Relaxed surfaces of Ca3CoRhO6 (R-3c)

Miller indices refer to the conventional cell with roughly a = 9.2 Å, c = 10.7 Å. A slab's termination, or an adsorbate's site, needn't be the most stable one. Unless it was free, the lattice is the bulk crystal's, which may come from another functional.

A (11-20) slab (18 Ca, 6 Co, 36 O and 6 Rh atoms, net moment 23.8 μB), relaxed in r2SCAN:
66
Lattice="6.3928 0 0 -0.4486 8.8395 0 0 0 27.5964" pbc="T T F"
O 0.321 5.574 7.643
O 2.179 7.597 7.718
Ca 0.884 0.483 7.809
Ca 2.134 3.827 7.802
Ca 4.436 6.593 8.156
O 2.876 1.752 8.33
O 0.085 2.577 8.305
O 4.164 4.356 8.535
O 5.212 0.028 8.574
Co 4.709 2.043 9.089
Co 1.218 6.522 9.081
Rh 6.089 4.402 9.152
Rh 2.832 8.779 9.194
O 1.58 4.544 9.882
O 0.953 8.601 9.893
O 5.791 6.11 10.13
O 3.123 7.054 10.129
Ca 1.494 2.16 10.506
O 5.523 3.231 10.678
O 3.825 1.042 10.765
Ca 3.673 4.939 10.893
Ca 5.26 8.199 10.936
Ca 0.49 4.985 12.075
Ca 2.077 8.159 12.104
O 2.488 3.215 12.239
O 0.514 1.15 12.291
Ca 4.672 2.156 12.568
O 2.618 6.052 12.829
O -0.041 7.091 12.797
O 4.884 4.629 13.202
O 4.067 8.518 13.213
Co 1.469 2.164 13.784
Rh 2.986 4.35 13.798
Co 4.504 6.537 13.812
Rh -0.434 8.77 13.798
O 1.905 0.183 14.383
O 1.088 4.072 14.394
O 6.013 1.61 14.8
O 3.354 2.649 14.767
Ca 1.3 6.545 15.028
O 5.459 7.551 15.305
O 3.485 5.486 15.357
Ca 3.896 0.542 15.492
Ca 5.483 3.716 15.521
Ca 0.713 0.501 16.661
Ca 2.299 3.762 16.703
O 2.147 7.659 16.832
O 0.449 5.47 16.918
Ca 4.478 6.541 17.09
O 2.85 1.647 17.467
O 0.181 2.591 17.467
O 5.02 0.1 17.703
O 4.392 4.157 17.714
Rh -0.117 4.299 18.445
Rh 2.692 8.761 18.402
Co 4.755 2.179 18.516
Co 1.264 6.658 18.507
O 0.761 8.673 19.022
O 1.808 4.345 19.061
O 5.887 6.124 19.292
O 3.096 6.949 19.267
Ca 1.537 2.108 19.44
Ca 3.838 4.874 19.794
Ca 5.088 8.218 19.788
O 3.793 1.104 19.878
O 5.652 3.127 19.953

A (01-12) slab (18 Ca, 6 Co, 36 O and 6 Rh atoms, net moment 24 μB), relaxed in r2SCAN with the first 26 atoms held:
66
Lattice="6.3928 0 0 0.0141 9.1593 0 0 0 28.8909" pbc="T T F"
O 5.844 0.811 11.93
O 2.695 3.496 11.943
O 1.76 5.981 12.479
O 5.002 7.451 12.542
Ca 1.578 1.58 13.043
Ca 4.796 2.78 13.052
O 3.598 0.46 13.381
O 0.423 3.837 13.418
Rh 2.306 4.446 13.649
Rh 5.51 9.026 13.649
O 4.189 5.055 13.881
O 1.014 8.431 13.918
Ca 6.209 6.112 14.247
Ca 3.035 7.312 14.256
O 6.004 1.441 14.757
O 2.852 2.911 14.82
O 1.917 5.396 15.356
O 5.162 8.081 15.369
Co 0.646 9.039 15.83
Ca 3.82 1.058 15.86
Ca 0.561 3.22 15.858
Co 3.749 4.399 15.888
O 5.626 5.357 16.349
O 2.478 8.042 16.363
O 1.529 1.368 16.899
O 4.77 2.837 16.961
O 6.205 5.613 7.658
O 3.012 7.849 7.665
Ca 1.868 6.024 8.57
Ca 5.074 7.448 8.573
Rh 5.732 4.535 9.105
O 3.856 5.087 9.149
Rh 2.549 8.935 9.109
O 0.672 8.373 9.157
O 4.351 0.573 9.381
O 1.162 3.751 9.408
Ca 6.392 1.511 9.895
Ca 3.203 2.801 9.9
O 6.264 5.818 10.445
O 3.097 7.668 10.463
O 2.112 0.9 10.825
O 5.322 3.418 10.823
Co 0.796 4.39 11.488
Ca 4.004 5.652 11.459
Ca 0.803 7.825 11.462
Co 3.991 9.097 11.497
Ca 1.411 6.118 17.437
Ca 4.63 7.319 17.433
O 3.424 4.999 17.877
O 0.245 8.391 17.928
Rh 5.312 4.4 18.1
Rh 2.127 9.008 18.098
O 4.035 0.524 18.39
O 0.841 3.721 18.392
Ca 6.126 1.516 18.589
Ca 2.936 2.716 18.621
O 5.803 6.012 19.192
O 2.622 7.402 19.193
O 1.793 0.742 19.915
O 4.981 3.521 19.923
Co 0.305 4.466 20.154
Co 3.515 8.946 20.155
Ca 3.701 5.794 20.308
Ca 0.501 7.625 20.294
O 1.515 5.394 20.996
O 4.71 8.008 21.009

A (11-23) slab (24 Ca, 8 Co, 48 O and 8 Rh atoms, net moment 31.9 μB), relaxed in r2SCAN with the first 34 atoms held:
88
Lattice="6.3928 0 0 0.2454 14.4642 0 0 0 26.1643" pbc="T T F"
Co 1.312 2.325 10.99
O 3.144 1.213 11.192
Ca 4.5 3.438 11.379
Ca 0.496 8.743 11.387
O 4.292 12.348 11.634
Rh 6.19 11.7 11.708
Ca 2.271 13.516 11.654
Ca 3.715 9.883 11.762
O 1.694 11.052 11.782
Ca 5.245 0.192 12.029
Ca 1.241 5.497 12.038
O 2.597 7.723 12.224
Co 4.429 6.61 12.426
O 2.209 3.416 12.462
O 0.872 1.087 12.701
O 5.45 4.795 12.971
Rh 2.755 1.596 13.107
O 5.842 10.275 13.057
O 6.306 7.381 13.158
O 0.305 12.861 13.244
O 4.638 2.106 13.514
Co 1.326 11.046 13.789
O 3.546 14.241 13.753
O 3.158 9.934 13.991
Ca 0.265 3 14.185
Ca 4.514 12.159 14.177
O 4.061 6.605 14.432
Rh 5.958 5.957 14.507
Ca 2.04 7.773 14.453
Ca 3.484 4.14 14.561
O 1.463 5.309 14.581
Ca 5.259 8.913 14.828
Ca 1.255 14.218 14.836
O 2.366 1.98 15.022
O 4.835 0.301 7.381
O 0.234 4.632 7.729
Rh 4.022 13.283 7.74
O 0.451 9.219 7.777
O 3.33 7.08 8.284
Co 1.62 8.069 8.339
O 3.778 11.402 8.364
Ca 4.673 9.263 8.565
Ca 0.343 0.244 8.679
Rh 6.134 3.184 8.802
Ca 2.252 4.818 8.81
O 1.567 2.368 8.921
O 4.254 3.716 8.939
Ca 3.593 1.436 8.991
O 2.538 13.581 8.972
Ca 1.496 11.175 9.149
Ca 5.353 5.94 9.259
O 2.518 9.253 9.728
O 1.055 6.839 9.808
Co 4.765 12.186 9.759
O 5.722 1.637 10.158
O 5.748 10.483 10.162
Rh 2.972 7.369 10.284
O 6.517 13.121 10.278
O 0.268 4.087 10.426
O 4.859 7.853 10.68
O 3.5 5.546 10.921
Co 4.24 0.919 15.149
O 2.234 12.132 15.206
O 0.917 9.803 15.503
O 5.412 4.518 15.734
O 5.424 13.704 15.707
Rh 2.788 10.345 15.892
O 6.198 1.58 16.035
O 6.285 7.196 16.05
O 4.676 10.967 16.232
O 3.368 8.504 16.557
Ca 4.184 6.345 16.854
O 3.151 4.029 17.133
O 3.937 0.877 17.239
Ca 1.909 1.893 17.221
Ca 0.332 11.5 17.249
Ca 3.468 12.929 17.333
O 1.477 13.998 17.281
Rh 5.749 0.027 17.37
Ca 5.167 3.053 17.407
Ca 1.168 8.285 17.598
Co 4.224 9.788 17.843
O 2.535 10.717 17.895
Co 1.828 4.771 18.103
O 2.255 6.452 18.283
O 0.687 3.48 18.442
O 5.847 9.575 18.39
O 5.472 13.075 18.453

A (12-32) slab (24 Ca, 8 Co, 48 O and 8 Rh atoms, net moment 31.9 μB), relaxed in r2SCAN:
88
Lattice="8.8757 0 0 -0.3129 11.1733 0 0 0 25.5755" pbc="T T F"
O 6.892 8.263 7.718
O 7.974 5.68 7.772
Co 6.196 6.449 7.783
O 4.628 5.649 7.874
Ca 8.545 9.852 8.083
Ca 1.429 5.464 8.326
O 1.1 7.976 8.325
O 0.626 3.292 8.647
Ca 4.659 3.516 8.569
O 6.638 2.572 8.668
Rh 8.324 1.623 8.827
O 1.18 0.478 9.008
Rh 8.185 7.283 8.974
O 6.981 11.121 9.234
Ca 2.929 10.877 9.415
O 3.603 8.526 9.616
Ca 5.931 9.135 9.708
Ca 7.666 4.397 9.782
O 6.478 6.652 9.816
O 3.614 1.886 9.928
Co 1.632 2.348 9.937
O 2.808 4.522 9.947
Co 1.633 8.159 10.178
O 8.32 8.821 10.225
O 0.515 6.325 10.259
Ca 4.305 6.287 10.33
O 8.529 1.92 10.704
O 5.532 4.125 10.665
Ca 6.102 1.431 10.798
O 4.643 10.716 11.096
O 1.875 9.956 11.238
Ca -0.284 10.775 11.226
Rh 3.784 3.41 11.322
Rh 3.646 9.054 11.563
Ca 7.574 7.206 11.876
O 2.573 7.4 11.933
O 2.032 2.677 11.96
Ca 1.522 5.31 12.016
O 5.445 8.255 11.964
O 7.981 4.512 12.098
Ca 3.263 0.589 12.631
Co 5.898 4.273 12.573
O 3.848 4.925 12.594
O 4.892 2.435 12.732
O 7.17 0.569 12.843
Ca 8.798 2.415 12.944
O 7.901 9.252 12.981
Co 5.851 9.904 13.003
O 3.768 9.665 13.478
O 1.154 0.327 13.616
O 6.304 5.922 13.612
O 0.3 6.777 13.643
Ca 1.351 8.867 13.56
Ca 4.175 6.971 13.7
Rh 8.103 5.123 14.012
Ca 3.157 3.403 14.35
O 0.998 4.221 14.338
Rh 7.964 10.767 14.253
O 7.106 3.461 14.479
Ca 5.959 1.573 14.778
O 3.533 1.084 14.872
O 6.217 10.052 14.911
Ca 7.444 7.89 15.246
O 2.358 7.853 15.316
O 3.429 5.356 15.351
Co 1.24 6.018 15.398
Co 1.554 0.655 15.638
O 8.447 1.118 15.648
O 0.065 9.655 15.628
O 5.271 7.525 15.76
Ca 4.083 9.78 15.794
Ca 5.818 5.042 15.868
O 8.146 5.651 15.96
Ca -0.055 3.3 16.161
O 4.767 3.057 16.342
O 2.006 2.526 16.568
Rh 3.564 6.894 16.602
Rh 3.737 1.381 16.748
O 5.424 0.432 16.908
O 2.247 10.885 16.929
Ca 7.09 10.661 17.006
Ca 1.444 8.713 17.249
O 1.773 6.202 17.25
Ca 3.204 4.325 17.493
O 7.12 8.529 17.702
Co 5.553 7.728 17.792
O 3.775 8.497 17.803
O 4.857 5.914 17.857

A (10-11) slab (12 Ca, 4 Co, 24 O and 4 Rh atoms, net moment 16 μB), relaxed in r2SCAN with the first 17 atoms held:
44
Lattice="6.3928 0 0 -0.2313 6.3886 0 0 0 27.1614" pbc="T T F"
O 4.652 3.471 11.208
Rh 2.755 2.856 11.425
O 0.857 2.241 11.643
O 2.407 4.728 12.014
Ca 5.23 1.2 12.173
O 6.116 5.444 12.704
Ca 2.056 0.339 13.01
Co 4.284 4.355 13.01
O 3.263 2.485 13.315
Ca 1.079 3.525 13.846
O 3.844 6.218 14.005
O 0.111 1.468 14.377
Rh 5.727 5.938 14.594
O 5.181 4.02 14.811
O 1.217 5.658 15.182
Ca 4.213 1.963 15.341
O 2.03 3.002 15.872
O 4.284 0.325 7.797
Ca 1.017 3.772 7.784
O 0.254 1.759 8.156
Rh 5.788 6.278 8.262
O 5.378 4.34 8.537
O 1.312 5.802 8.931
Ca 4.527 2.264 9.079
O 2.335 3.173 9.447
Co 1.381 1.283 9.815
Ca 3.413 5.383 9.795
O 5.853 0.251 10.143
Ca 0.258 4.513 10.742
O 3.171 0.974 10.87
Co 1.03 1.084 16.12
Ca 3.284 5.181 16.174
O 5.407 6.369 16.55
Ca 0.134 4.245 16.94
O 3.066 0.867 17.165
O 4.457 3.452 17.539
Rh 2.561 2.71 17.775
O 0.766 1.857 17.995
O 2.004 4.614 18.306
Ca 5.074 1.236 18.439
Ca 2.258 0.298 19.225
Co 3.759 4.182 19.308
O 3.293 2.397 19.666
O 4.16 5.834 19.715

A (21-31) slab (24 Ca, 8 Co, 48 O and 8 Rh atoms, net moment 30 μB), relaxed in r2SCAN with the first 37 atoms held:
88
Lattice="6.3928 0 0 -0.6799 14.0606 0 0 0 28.0088" pbc="T T F"
O 3.494 1.65 11.862
Ca 1.311 2.818 11.868
O 1.449 5.324 12.099
Co 1.008 7.436 12.148
O 4.435 9.939 12.416
O 5.412 3.694 12.506
O 2.19 11.424 12.569
Ca 1.607 13.658 12.556
O 5.569 6.602 12.911
Rh 2.538 9.488 12.887
O -0.494 12.374 12.862
Ca 3.468 5.318 13.217
O 2.886 7.552 13.205
O 0.343 1.221 13.268
O 0.64 9.037 13.358
Co 4.067 11.54 13.625
O 3.627 13.651 13.675
Ca 4.444 2.097 13.906
O 2.261 3.264 13.912
Ca 5.012 8.345 14.301
Rh 5.51 13.666 14.326
Ca 0.294 4.927 14.352
O 3.046 10.008 14.741
Ca 0.862 11.176 14.747
Co 1.239 1.733 15.027
O 1 13.682 14.978
O 4.666 4.236 15.295
O 2.421 5.721 15.448
Ca 1.838 7.955 15.435
O 4.964 12.052 15.385
O -0.263 6.671 15.741
O 5.801 0.898 15.79
Rh 2.769 3.785 15.766
O 3.117 1.849 16.084
O -0.106 9.578 16.147
Ca 3.02 13.675 16.096
O 0.872 3.333 16.237
O -0.339 12.796 7.782
O 3.693 11.23 7.927
O 2.341 0.463 8.178
Ca 3.854 13.498 8.223
Rh 5.415 11.094 8.582
Ca 0.588 1.999 8.848
Co 1.072 12.923 8.896
Ca 0.778 8.734 9.198
O 0.985 11.069 9.309
O 4.936 1.359 9.442
O 5.135 9.413 9.642
O 2.716 3.105 9.769
Rh 2.987 1.116 9.998
O -0.086 3.876 9.98
Ca 1.993 5.2 9.951
O 5.082 12.153 10.164
O 2.453 13.178 10.156
O 0.23 6.903 10.322
Ca 3.128 10.956 10.373
O 1.116 0.848 10.647
Co 4.518 3.205 10.593
O 4.015 5.472 10.796
O 2.116 8.886 10.954
Ca 4.333 7.81 11.118
Ca 5.527 0.041 11.421
Rh 5.926 5.3 11.398
Ca -0.014 10.707 11.529
Co 4.258 5.766 16.548
O 3.934 7.993 16.546
Ca 4.024 10.478 16.724
O 1.773 11.643 16.845
Ca 5.127 2.649 17.046
Rh 5.83 7.952 17.242
Ca -0.078 13.201 17.26
Ca 1.051 5.571 17.434
O 3.098 4.166 17.729
O 1.374 7.789 17.826
O 4.275 12.541 17.982
Ca 1.89 2.11 18.09
Co 0.824 10.015 18.05
O 5.19 6.255 18.153
O 2.815 0.135 18.28
O 5.977 1.251 18.678
Ca 3.414 8.05 18.729
O 5.445 9.329 18.7
Rh 2.391 12.206 18.665
O 2.69 10.194 18.848
O 0.485 11.76 19.101
Co 4.676 0.09 19.176
Ca 4.881 11.23 19.817
O 3.409 12.922 20.378
